Relaxed surfaces of CaCu3Ru4O12 (Im-3)

Miller indices refer to the conventional cell with roughly a = 7.4 Å. A slab's termination, or an adsorbate's site, needn't be the most stable one. Unless it was free, the lattice is the bulk crystal's, which may come from another functional.

A (100) slab (3 Ca, 9 Cu, 36 O and 12 Ru atoms, net moment 15.7 μB), relaxed in r2SCAN with the first 20 atoms held:
60
Lattice="7.4114 0 0 0 7.4114 0 0 0 24.8593" pbc="T T F"
Cu 0 0 11.216
Cu 3.706 0 11.216
O 2.428 1.422 11.216
O 4.984 1.422 11.216
Cu 0 3.706 11.216
Ca 3.706 3.706 11.216
O 2.428 5.99 11.216
O 4.984 5.99 11.216
O 1.422 3.706 12.494
O 5.99 3.706 12.494
O 0 1.278 12.637
O 0 6.134 12.637
Ru 1.853 1.853 13.069
Ru 5.559 1.853 13.069
Ru 1.853 5.559 13.069
Ru 5.559 5.559 13.069
O 3.706 2.428 13.5
O 3.706 4.984 13.5
O 2.284 0 13.644
O 5.127 0 13.644
Ca 7.374 0 7.518
O 1.437 2.397 7.497
Cu 0.058 3.706 7.501
O 1.437 5.015 7.497
O 6.259 2.273 7.575
O 6.259 5.139 7.575
Cu 2.881 3.706 7.773
Cu 3.668 0 8.027
O 1.951 0 8.574
O 5.39 0 8.561
O 3.717 2.371 8.885
O 3.717 5.041 8.885
Ru 5.603 1.9 9.295
Ru 5.603 5.512 9.295
Ru 1.802 1.843 9.383
Ru 1.802 5.568 9.383
O 7.399 1.317 9.841
O 7.399 6.095 9.841
O 1.472 3.706 9.993
O 5.947 3.706 9.965
O 1.262 2.305 14.896
O 6.15 2.304 14.895
Cu 0.001 3.706 14.872
Cu 3.705 3.706 14.939
O 1.262 5.106 14.896
O 6.15 5.107 14.895
Ca 0.003 0 14.989
Cu 3.703 0 15.011
O 2.243 0 16.328
O 5.164 0 16.327
O 3.706 2.333 16.266
O 3.706 5.078 16.266
Ru 1.807 1.939 16.707
Ru 5.604 1.939 16.702
Ru 1.807 5.472 16.707
Ru 5.604 5.473 16.702
O -0.001 1.443 17.116
O -0.001 5.969 17.116
O 1.613 3.706 17.353
O 5.802 3.706 17.351

A (211) slab (4 Ca, 12 Cu, 48 O and 16 Ru atoms, net moment 23.8 μB), relaxed in r2SCAN with the first 32 atoms held:
80
Lattice="6.4185 0 0 0 10.4813 0 0 0 27.8727" pbc="T T F"
O 2.72 8.866 11.696
O 2.056 6.144 11.99
O 4.362 4.529 12.101
O 4.196 0.712 12.218
Ru 1.07 2.62 12.159
Cu 4.279 2.62 12.159
Ru 1.07 7.861 12.159
Cu 4.279 7.861 12.159
O 0.083 9.578 12.329
O 5.837 6.856 12.622
O 0.581 4.337 13.033
O 2.72 2.519 13.261
O 0.083 1.615 13.561
Ca 2.139 0 13.672
Ru 5.349 0 13.672
Cu 2.139 5.241 13.672
Ru 5.349 5.241 13.672
O 4.196 8.866 13.783
O 1.558 7.963 14.083
O 3.698 6.144 14.311
O 4.86 3.626 14.722
O 4.196 0.904 15.016
O 0.083 9.77 15.126
Cu 0 2.62 15.185
Ru 3.209 2.62 15.185
O 6.335 5.952 15.244
Cu 0 7.861 15.185
Ru 3.209 7.861 15.185
O 2.222 4.337 15.355
O 1.558 1.615 15.648
O 2.72 9.578 16.059
O 4.86 7.759 16.287
O 5.468 1.562 7.452
O 1.92 1.531 7.612
Ca 3.779 0.006 7.652
O 5.897 9.357 7.814
O 3.639 8.01 8.116
Ru 0.521 0.437 8.164
O 0.514 3.572 8.722
Cu 2.109 2.649 9.102
Ru 5.449 2.553 9.102
Cu 2.065 7.848 9.131
Ru 5.166 8.052 9.135
O 2.052 9.799 9.093
O 2.122 5.955 9.283
O 4.485 4.317 9.37
O 3.677 1.575 9.541
O 4.833 9.649 10.125
O 0.484 7.732 10.183
Ca 0.085 5.225 10.495
O 4.412 6.821 10.529
Cu 6.414 0.062 10.623
Ru 3.248 5.245 10.577
Ru 3.157 0.022 10.659
O 2.075 3.63 10.754
O 5.845 2.659 11.079
O 1.532 0.937 11.259
Ca 4.28 5.211 16.588
O 2.355 6.8 16.634
Cu 4.254 0.022 16.739
Ru 1.072 5.295 16.717
Ru 1.079 0.05 16.813
O 6.249 3.702 16.767
O 3.704 2.649 17.124
O 5.834 0.959 17.314
O 0.681 8.876 17.85
O 2.3 4.524 18.047
O 6.357 6.2 18.085
Ru 5.373 7.99 18.121
O 2.029 0.768 18.193
Cu 2.108 2.619 18.219
Ru 5.415 2.667 18.16
Cu 2.315 7.999 18.253
O 4.318 9.477 18.303
O 3.825 7.09 19.09
O 0.504 2.828 19.238
O 4.698 4.348 19.216
Cu 0.051 4.887 19.62
Ru 3.115 5.419 19.57
O 1.622 5.352 20.489

A (110) slab (2 Ca, 6 Cu, 24 O and 8 Ru atoms, net moment 10.2 μB), relaxed in r2SCAN with the first 16 atoms held:
40
Lattice="6.4185 0 0 -2.1395 6.0514 0 0 0 24.7897" pbc="T T F"
O 1.558 3.437 10.932
Ru 1.07 1.513 11.034
Cu 4.279 1.513 11.034
Cu 0 4.539 11.034
Ru 3.209 4.539 11.034
O -1.558 5.641 11.136
O -0.581 1.976 12.039
O 2.222 5.941 12.039
O 2.056 1.343 12.751
O 3.698 3.665 12.751
O -0.083 4.597 12.943
Ca 0 0 13.654
Ru 3.209 0 13.654
Ru -1.07 3.026 13.654
Cu 2.139 3.026 13.654
O 4.362 1.454 14.366
O 1.628 0.57 7.494
O 4.285 4.327 7.494
O 4.071 1.66 7.753
Cu -2.118 6.036 8.318
Ru 3.122 0.109 8.449
Ru 5.217 3.072 8.449
Ca 2.157 3.013 8.545
O 0.151 4.432 9.059
O 0.114 1.706 9.213
O 2.709 5.375 9.213
O 2.727 1.033 10.081
O 4.214 3.136 10.081
O 0.59 2.354 14.521
O 2.256 4.711 14.521
O 2.015 0.162 15.301
O 4.798 4.097 15.301
Cu 4.247 1.535 16.288
Ru 0.987 1.662 16.267
Cu -0.059 4.58 16.299
Ru 3.041 4.567 16.267
O 5.798 0.439 16.393
O 2.715 2.619 16.495
O -0.019 2.902 17.151
O 1.536 5.102 17.151

A (310) slab (5 Ca, 15 Cu, 60 O and 20 Ru atoms, net moment 22.8 μB), relaxed in r2SCAN with the first 32 atoms held:
100
Lattice="7.4114 0 0 -3.7057 11.7185 0 0 0 26.7385" pbc="T T F"
O 0 2.925 11.435
O -1.422 10.587 11.43
O 1.422 10.587 11.43
O 3.706 6.804 11.515
Cu 0 1.172 12.197
Cu 3.706 1.172 12.197
Ru -1.853 7.031 12.197
Ru 1.853 7.031 12.197
O 0 7.258 12.879
O 2.284 3.475 12.965
O 5.127 3.475 12.965
O 3.706 11.138 12.96
O -2.428 8.652 13.192
O 2.428 8.652 13.192
Ca 0 4.687 13.369
Cu 3.706 4.687 13.369
Ru -1.853 10.547 13.369
Ru 1.853 10.547 13.369
O 2.428 0.722 13.546
O 4.984 0.722 13.546
O 2.284 5.9 13.773
O 5.127 5.9 13.773
O 0 9.956 13.778
O 0 2.116 13.859
Ru 1.853 2.344 14.541
Ru 5.559 2.344 14.541
Cu 0 8.203 14.541
Cu 3.706 8.203 14.541
O 3.706 2.571 15.223
O 0 6.45 15.304
O -2.284 10.506 15.309
O 2.284 10.506 15.309
O 3.366 4.038 7.011
Ru 2.133 4.805 7.936
O -0.066 8.587 8.066
Cu -0.645 10.347 8.074
O 1.403 1.12 8.349
O 6.016 1.108 8.346
O 1.291 6.379 8.441
Ca 3.971 2.357 8.635
O -1.483 6.276 8.632
Cu -0.02 2.303 8.683
Ru 1.733 8.243 8.735
Ru -1.865 8.039 8.772
O 3.615 7.554 8.938
O -2.41 10.05 8.883
O 2.262 10.067 8.901
O 3.738 0.073 9.043
O 1.396 3.541 9.092
O 6.028 3.518 9.164
Ru 1.813 0.053 9.795
Cu -0.08 5.806 9.788
Cu 3.629 5.828 9.775
Ru 1.891 11.71 9.785
O 3.718 4.055 10.449
O 0.001 0.157 10.552
O -1.443 8.201 10.638
O 1.371 8.167 10.641
O 2.396 1.624 10.887
O 5.031 1.603 10.873
Ru 1.862 3.509 11.035
Ru 5.583 3.505 10.991
Ca 3.712 9.408 10.995
O 1.283 5.406 11.15
Cu -0.008 9.394 11.066
O -1.284 5.401 11.228
O 6.136 3.976 15.505
O 1.282 3.974 15.587
Ru 1.866 5.868 15.708
Cu 3.702 11.708 15.671
Ru -1.834 5.865 15.759
Ca -0.008 11.716 15.769
O 2.414 7.747 15.878
O -2.4 7.759 15.857
O 1.416 1.177 16.099
O 5.951 1.156 16.088
O -0.002 9.218 16.184
O 3.721 5.301 16.305
Cu -0.084 3.557 16.939
Ru -1.914 9.392 16.869
Ru 1.906 9.368 16.896
Cu 3.652 3.513 16.999
O -1.404 5.913 17.594
O 3.694 9.42 17.563
O 1.429 5.897 17.656
O 3.617 1.774 17.847
O -1.401 10.996 17.931
O 1.303 11.026 17.884
Ru 1.689 1.139 18.046
Ru 5.619 1.252 18
O 5.922 3.045 18.065
Cu -0.022 7.107 18.073
Ca 3.98 7.073 18.136
O 1.254 3.028 18.293
O -0.074 0.7 18.546
O -1.365 8.4 18.497
O 1.298 8.428 18.511
Cu -0.021 9.873 18.695
Ru 2.147 4.588 18.783
O 3.359 5.369 19.733

A (321) slab (6 Ca, 18 Cu, 72 O and 24 Ru atoms, net moment 27.9 μB), relaxed in r2SCAN with the first 50 atoms held:
120
Lattice="6.4185 0 0 -2.1395 16.0105 0 0 0 27.4682" pbc="T T F"
O 4.196 15.5 11.472
O 0.581 2.218 11.698
O -0.581 4.769 11.77
O -0.083 7.542 11.766
O 3.698 6.598 11.89
Cu 2.139 1.144 11.962
Ru 5.349 1.144 11.962
Ru 1.07 9.149 11.962
Ca 4.279 9.149 11.962
O -1.558 11.7 12.035
O 3.698 0.069 12.227
O 2.222 10.756 12.159
O 2.72 13.529 12.155
O 4.362 2.797 12.453
O 2.056 4.404 12.65
Cu 2.139 6.29 12.953
Ru 5.349 6.29 12.953
Ru 1.07 14.295 12.953
Cu 4.279 14.295 12.953
O 2.222 8.175 13.256
O -0.083 9.782 13.452
O 2.056 1.824 13.747
O 0.581 12.511 13.679
O -0.581 15.062 13.751
O 5.837 0.88 13.871
Ca 0 3.431 13.943
Ru 3.209 3.431 13.943
Ru -1.07 11.436 13.943
Cu 2.139 11.436 13.943
O 0.581 5.982 14.016
O 4.362 5.038 14.14
O 4.86 7.811 14.135
O 3.698 10.361 14.208
O 4.362 13.09 14.434
O 2.056 14.697 14.631
Ru 1.07 0.572 14.934
Cu 4.279 0.572 14.934
Cu 0 8.577 14.934
Ru 3.209 8.577 14.934
O 4.362 2.457 15.237
O 2.056 4.064 15.433
O 2.72 6.793 15.659
O 1.558 9.344 15.732
O 2.056 12.116 15.728
Ru 1.07 5.718 15.924
Cu 4.279 5.718 15.924
O -0.581 11.172 15.851
Ca 0 13.723 15.924
Ru 3.209 13.723 15.924
O 2.72 0.264 15.997
O 2.054 10.967 7.625
O 2.648 13.509 7.716
O 1.553 2.093 8.016
O 3.809 3.5 8.003
Ca 1.626 4.532 8.021
O 3.304 6.174 8.1
Ru 1.142 12.479 8.145
Cu 4.2 12.58 8.079
O -0.245 5.997 8.194
O -0.658 11.547 8.157
O 0.532 8.954 8.339
Ru 4.746 4.989 8.641
O 0.227 14.242 8.588
O 4.292 15.855 8.759
Cu -0.04 1.728 8.973
Ru 3.083 1.923 9.044
Cu 2.147 9.685 8.972
Ru -0.944 9.758 9.012
O -0.104 3.64 9.328
O 4.858 7.955 9.712
O 3.713 10.499 9.762
O 4.186 13.336 9.821
Ca 2.266 14.916 9.794
Ru 3.292 6.742 9.942
Cu 0.016 6.888 9.927
Ru -1.012 14.923 9.916
O 4.791 1.39 9.979
O 1.534 12.305 9.982
O 1.553 5.733 10.145
O 2.281 0.467 10.168
O 2.724 3.305 10.299
O 2.218 8.462 10.445
O -0.137 10.161 10.715
Ru 1.025 4.01 10.989
Cu 4.307 4.043 10.973
Cu -0.017 12.046 11.019
Ru 3.232 12.01 10.99
O 0.05 13.912 11.321
O 0.592 2.073 16.116
O -1.938 15.254 16.14
O -0.586 4.649 16.163
O 0.001 7.357 16.378
O 4.087 8.946 16.671
Ru 1.009 10.843 16.929
Cu 4.216 10.829 16.947
Cu 2.138 2.891 16.98
Ru 5.39 2.894 17.03
O 4.396 12.729 17.122
O 2.074 14.366 17.446
O 3.746 3.699 17.666
Ru 3.257 0.14 17.837
O 4.983 1.072 17.77
O 1.81 5.612 17.751
Ru 5.361 7.904 17.913
Ca 1.977 8.221 17.917
Cu 0.166 0.089 17.966
O -0.001 9.549 18.049
O 2.591 10.746 18.015
O 0.392 12.376 18.195
O 2.239 1.567 18.31
O 0.118 3.398 18.36
Ru 3.695 5.515 18.487
O -0.459 15.06 18.574
Cu 2.167 12.769 18.701
Cu 0.251 5.258 18.791
Ru -1.203 13.333 18.785
O 3.815 7.397 18.926
O 0.203 7.123 19.067
O 5.049 5.083 19.573
O 3.726 13.079 19.67

A (411) slab (6 Ca, 18 Cu, 72 O and 24 Ru atoms, net moment 30 μB), relaxed in r2SCAN with the first 56 atoms held:
120
Lattice="10.4813 0 0 -5.2407 11.1171 0 0 0 26.3748" pbc="T T F"
O 8.866 2.609 11.008
Ru 2.62 4.323 11.004
Ru 7.861 4.323 11.004
O 6.856 6.038 11
Ca 0 9.882 11.004
Cu 5.241 9.882 11.004
O 6.144 3.328 11.109
O -2.519 10.553 11.241
O 4.337 5.031 11.712
O -1.615 7.933 11.67
O 4.529 1.139 11.843
Cu 2.62 1.235 11.877
Cu 7.861 1.235 11.877
O 0.712 1.331 11.911
Ru 0 6.794 11.877
Ru 5.241 6.794 11.877
O 6.144 8.556 12.043
O 1.615 5.654 12.084
O 2.519 3.035 12.513
O 4.337 10.26 12.645
O 1.615 10.979 12.747
Ca 0 3.706 12.751
Cu 5.241 3.706 12.751
O 3.626 7.55 12.754
Ru -2.62 9.264 12.751
Ru 2.62 9.264 12.751
O 0.904 8.269 12.856
O 7.963 4.377 12.988
O 8.866 1.757 13.417
O -0.904 9.972 13.458
Ru 0 0.618 13.624
Ru 5.241 0.618 13.624
O -0.712 6.08 13.59
Cu -2.62 6.176 13.624
Cu 2.62 6.176 13.624
O 5.952 6.272 13.658
O 6.144 2.38 13.79
O -3.626 10.595 13.831
O -2.722 7.976 14.26
O 4.337 4.084 14.392
O 3.626 1.374 14.501
Ru 2.62 3.088 14.498
Ru 7.861 3.088 14.498
O 1.615 4.803 14.494
Cu 0 8.647 14.498
Ca 5.241 8.647 14.498
O 0.904 2.092 14.603
O 2.722 9.318 14.735
O -0.904 3.796 15.205
O 3.626 6.698 15.164
O 4.529 11.021 15.337
Cu 2.62 0 15.371
Cu 7.861 0 15.371
O 5.952 0.096 15.405
Ru 0 5.559 15.371
Ru 5.241 5.559 15.371
Ca 10.263 0.374 7.557
O -3.752 9.897 7.704
O 7.979 0.67 7.85
O 0.072 6.385 7.976
O 4.087 9.421 8.196
O 1.104 9.564 8.431
O -0.744 2.439 8.451
Cu 7.826 2.474 8.48
O 5.931 2.552 8.501
Ru 0.033 8.076 8.514
O 6.623 7.144 8.575
Ru 5.692 8.648 8.792
O 7.713 4.252 9.138
O 1.44 1.005 9.151
Cu 0.439 5.103 9.243
O -1.592 8.791 9.18
Ru 2.64 10.498 9.206
O 4.234 0.307 9.265
Ca 5.37 4.918 9.332
Ru -2.757 10.489 9.251
O 2.509 5.582 9.541
O 3.718 3.128 9.91
O 9.579 0.12 10.018
Ru 5.165 1.84 10.038
Ru -0.006 1.878 10.101
O 4.564 7.293 10.078
Cu -2.63 7.414 10.084
Cu 2.67 7.388 10.131
O 6.775 0.621 10.328
O 0.906 3.6 10.334
O 0.759 7.62 10.261
O -0.931 5.396 10.848
O 2.62 9.201 10.759
O 0.918 7.303 15.438
O 6.795 4.355 15.562
O 7.668 1.825 16.027
Ca 5.239 2.638 16.141
Ru -2.526 8.051 16.188
O -0.923 9.159 16.151
Cu -0.025 2.472 16.267
O -1.577 6.308 16.332
Ru 2.542 8.002 16.253
O -3.585 9.786 16.35
O 2.8 3.093 16.488
O 6.354 6.898 16.513
O 4.383 8.651 16.804
O 0.756 4.957 16.95
Cu 2.627 4.946 17.107
O 4.563 4.962 17.108
Cu 7.739 5.046 17.145
Ru 5.203 10.412 17.168
Ru 0.297 10.532 17.153
O 0.829 1.061 17.282
Ru 2.618 1.429 17.446
O 1.641 9.242 17.36
Cu 4.688 6.904 17.536
O 4.317 0.83 17.598
O 2.76 6.752 17.69
Ru 7.83 2.261 17.92
O -0.933 2.637 17.896
O 6.881 3.743 18.223
O 6.831 0.603 18.279
Cu 3.145 10.82 18.624
O 4.819 10.245 18.93
